Relaxed structures: Pmmn RuB2(110) on I41/amd Mg2NF(101)

2 cells of RuB2(110) on 2 of Mg2NF(101), with [001] along [010]; the film is strained by +2.9% and −0.9% in the plane and −0.4% along its normal. The learned potential PET-MAD placed the film on the substrate, for up to three pairs of terminations. DFT then relaxed up to 6 Å on each side of the interface, with the rest of the substrate held and the rest of the film rigid, and the same atoms of each slab alone.

The interface (40 B, 20 F, 40 Mg, 20 N and 20 Ru atoms), relaxed in r2SCAN+rVV10:
140
Lattice="4.1561 0 0 0 10.8168 0 0 0 44.8" pbc="T T F"
F 2.073 0.215 7.16
F 4.151 5.623 7.16
Mg 2.073 5.397 7.441
Mg 4.151 10.806 7.441
N 2.074 3.573 8.217
N 4.152 8.981 8.217
Mg 4.152 3.295 8.297
Mg 2.074 8.703 8.297
Mg 2.075 1.613 8.844
Mg 4.153 7.022 8.844
N 4.153 1.265 9.064
N 2.075 6.674 9.064
Mg 2.076 4.71 9.992
Mg 4.154 10.118 9.992
F 4.154 4.349 10.136
F 2.076 9.758 10.136
F 2.077 2.095 11.031
F 4.155 7.503 11.031
Mg 4.155 1.783 11.153
Mg 2.077 7.192 11.153
N 2.077 5.231 12.011
N 4.155 10.64 12.011
Mg 4.155 4.892 12.153
Mg 2.077 10.301 12.153
Mg 2.078 3.263 12.816
Mg 0 8.671 12.816
N 0 2.923 12.958
N 2.078 8.331 12.958
Mg 0 0.958 13.775
Mg 2.078 6.367 13.775
F 2.078 0.618 13.917
F 0 6.026 13.917
F 2.078 3.721 14.876
F 0 9.13 14.876
Mg 0 3.381 15.018
Mg 2.078 8.789 15.018
N 0 1.416 15.836
N 2.078 6.824 15.836
Mg 2.078 1.076 15.977
Mg 0 6.484 15.977
Mg 2.078 4.86 16.653
Mg 0 10.268 16.653
N 0 4.52 16.795
N 2.078 9.928 16.795
Mg 0 2.555 17.613
Mg 2.078 7.963 17.613
F 2.078 2.215 17.754
F 0 7.623 17.754
F 2.078 5.318 18.713
F 0 10.726 18.713
Mg 0 4.978 18.855
Mg 2.078 10.386 18.855
N 0 3.013 19.673
N 2.078 8.421 19.673
Mg 2.078 2.673 19.814
Mg 0 8.081 19.814
Mg 4.154 1.025 20.447
Mg 2.077 6.471 20.497
N 2.076 0.715 20.564
N 4.155 6.07 20.665
F 4.149 9.382 21.513
Mg 2.07 9.59 21.465
Mg 4.156 4.037 21.61
F 2.077 3.422 21.928
F 2.076 7.105 22.448
Mg 2.071 1.325 22.493
F 4.15 1.752 22.466
Mg 4.15 6.648 22.671
N 2.061 10.293 23.487
N 0 4.669 23.673
Mg 4.141 9.915 23.667
Mg 2.074 4.452 23.937
N 0.001 7.969 24.297
Mg 2.079 8.184 24.339
F 4.11 0.79 24.949
Mg 4.123 2.902 24.992
F 2.108 6.106 25.02
Mg 2.031 0.564 25.227
N 2.042 2.71 25.294
Mg 0.026 6.189 25.282
B 2.001 2.689 26.752
B 3.14 5.28 27.512
B 1.871 7.982 27.47
B 3.069 10.747 27.495
Ru 1.082 0.749 27.826
Ru 4.053 3.471 27.82
Ru 3.879 8.818 27.76
Ru 1.056 6.083 27.901
B 3.107 1.572 28.04
B 1.868 9.594 28.017
B 1.952 4.096 28.105
B 3.069 6.877 28.157
B 1.982 1.125 29.668
B 3.096 3.803 29.681
B 3.118 9.221 29.692
B 1.963 6.514 29.754
Ru 3.98 1.885 30.197
Ru 1.098 4.549 30.215
Ru 3.981 7.278 30.216
Ru 1.102 9.973 30.203
B 1.969 2.631 30.642
B 3.103 10.759 30.624
B 3.101 5.327 30.653
B 1.981 8.065 30.656
B 3.109 2.295 32.135
B 1.966 4.999 32.134
B 3.109 7.703 32.135
B 1.966 10.408 32.134
Ru 3.968 0.363 32.604
Ru 1.108 3.066 32.605
Ru 3.968 5.771 32.604
Ru 1.108 8.474 32.605
B 1.965 1.131 33.075
B 3.109 3.838 33.074
B 1.965 6.539 33.075
B 3.109 9.246 33.074
B 3.105 0.802 34.55
B 1.972 3.506 34.551
B 3.105 6.21 34.55
B 1.972 8.915 34.551
Ru 1.108 1.573 34.988
Ru 3.97 4.277 34.986
Ru 1.108 6.982 34.988
Ru 3.97 9.685 34.986
B 3.114 2.332 35.493
B 1.964 5.036 35.496
B 3.114 7.74 35.493
B 1.964 10.444 35.496
B 1.945 1.973 37.123
B 3.142 4.677 37.129
B 1.945 7.381 37.123
B 3.142 10.086 37.129
Ru 1.106 0.026 37.387
Ru 3.978 2.731 37.381
Ru 1.106 5.435 37.387
Ru 3.978 8.139 37.381
B 3.144 0.87 37.754
B 1.934 3.573 37.75
B 3.144 6.278 37.754
B 1.934 8.981 37.75

The slab of I41/amd Mg2NF(101) alone (20 F, 40 Mg and 20 N atoms), relaxed in r2SCAN+rVV10:
80
Lattice="4.1561 0 0 0 10.8168 0 0 0 32" pbc="T T F"
F 2.073 0.215 6.848
F 4.151 5.623 6.848
Mg 2.073 5.397 7.128
Mg 4.151 10.806 7.128
N 2.074 3.573 7.904
N 4.152 8.981 7.904
Mg 4.152 3.295 7.984
Mg 2.074 8.703 7.984
Mg 2.075 1.613 8.531
Mg 4.153 7.022 8.531
N 4.153 1.265 8.752
N 2.075 6.674 8.752
Mg 2.076 4.71 9.679
Mg 4.154 10.118 9.679
F 4.154 4.349 9.823
F 2.076 9.758 9.823
F 2.077 2.095 10.718
F 4.155 7.503 10.718
Mg 4.155 1.783 10.841
Mg 2.077 7.192 10.841
N 2.077 5.231 11.698
N 4.155 10.64 11.698
Mg 4.155 4.892 11.84
Mg 2.077 10.301 11.84
Mg 2.078 3.263 12.503
Mg 0 8.671 12.503
N 0 2.923 12.645
N 2.078 8.331 12.645
Mg 0 0.958 13.463
Mg 2.078 6.367 13.463
F 2.078 0.618 13.604
F 0 6.026 13.604
F 2.078 3.721 14.563
F 0 9.13 14.563
Mg 0 3.381 14.705
Mg 2.078 8.789 14.705
N 0 1.416 15.523
N 2.078 6.824 15.523
Mg 2.078 1.076 15.665
Mg 0 6.484 15.665
Mg 2.078 4.86 16.34
Mg 0 10.268 16.34
N 0 4.52 16.482
N 2.078 9.928 16.482
Mg 0 2.555 17.3
Mg 2.078 7.963 17.3
F 2.078 2.215 17.441
F 0 7.623 17.441
F 2.078 5.318 18.401
F 0 10.726 18.401
Mg 0 4.978 18.542
Mg 2.078 10.386 18.542
N 0 3.013 19.36
N 2.078 8.421 19.36
Mg 2.078 2.673 19.502
Mg 0 8.081 19.502
Mg 0 1.044 20.166
Mg 2.078 6.452 20.166
N 2.078 0.703 20.317
N 0 6.111 20.317
Mg 0 4.148 21.169
Mg 2.079 9.557 21.169
F 2.078 3.819 21.306
F 0.001 9.227 21.306
F 0.001 1.591 22.197
F 2.079 7 22.197
Mg 2.079 1.231 22.332
Mg 0.001 6.639 22.332
N 0.001 4.667 23.256
N 2.079 10.076 23.256
Mg 2.079 4.322 23.485
Mg 0.001 9.73 23.485
Mg 0.001 2.645 24.02
Mg 2.079 8.053 24.021
N 2.079 2.359 24.119
N 0.001 7.767 24.119
Mg 2.079 0.524 24.88
Mg 0.001 5.932 24.881
F 0.001 0.274 25.191
F 2.079 5.682 25.191

The strained slab of Pmmn RuB2(110) alone (40 B and 20 Ru atoms), relaxed in r2SCAN+rVV10:
60
Lattice="4.1561 0 0 0 10.8168 0 0 0 24" pbc="T T F"
B 1.904 2.595 6.827
B 3.095 5.322 6.849
B 1.881 7.986 6.817
B 3.078 10.766 6.794
B 1.855 9.64 6.856
Ru 1.044 0.757 7.221
Ru 3.932 3.424 7.217
Ru 1.037 6.121 7.244
Ru 3.878 8.845 7.168
B 3.087 1.477 7.53
B 1.902 4.189 7.464
B 3.069 6.909 7.519
B 1.928 1.08 9.099
B 3.083 3.81 9.104
B 1.933 6.514 9.112
B 3.113 9.217 9.091
Ru 3.949 1.861 9.601
Ru 1.075 4.555 9.608
Ru 3.953 7.268 9.591
Ru 1.062 9.974 9.636
B 1.947 2.627 10.045
B 3.07 5.335 10.049
B 1.956 8.066 10.029
B 3.071 10.74 10.026
B 3.084 2.287 11.533
B 1.94 4.992 11.532
B 3.084 7.696 11.533
B 1.94 10.4 11.532
Ru 3.943 0.355 12.002
Ru 1.083 3.058 12.003
Ru 3.943 5.764 12.002
Ru 1.083 8.467 12.003
B 1.94 1.123 12.473
B 3.084 3.83 12.472
B 1.94 6.532 12.473
B 3.084 9.239 12.472
B 3.08 0.795 13.948
B 1.947 3.499 13.949
B 3.08 6.203 13.948
B 1.947 8.907 13.949
Ru 1.083 1.566 14.386
Ru 3.945 4.269 14.384
Ru 1.083 6.974 14.386
Ru 3.945 9.678 14.384
B 3.089 2.324 14.891
B 1.939 5.028 14.894
B 3.089 7.733 14.891
B 1.939 10.437 14.894
B 1.919 1.965 16.521
B 3.116 4.67 16.527
B 1.919 7.374 16.521
B 3.116 10.078 16.527
Ru 1.081 0.019 16.785
Ru 3.953 2.724 16.779
Ru 1.081 5.427 16.785
Ru 3.953 8.132 16.779
B 1.909 3.565 17.148
B 1.909 8.974 17.148
B 3.119 0.862 17.152
B 3.119 6.271 17.152
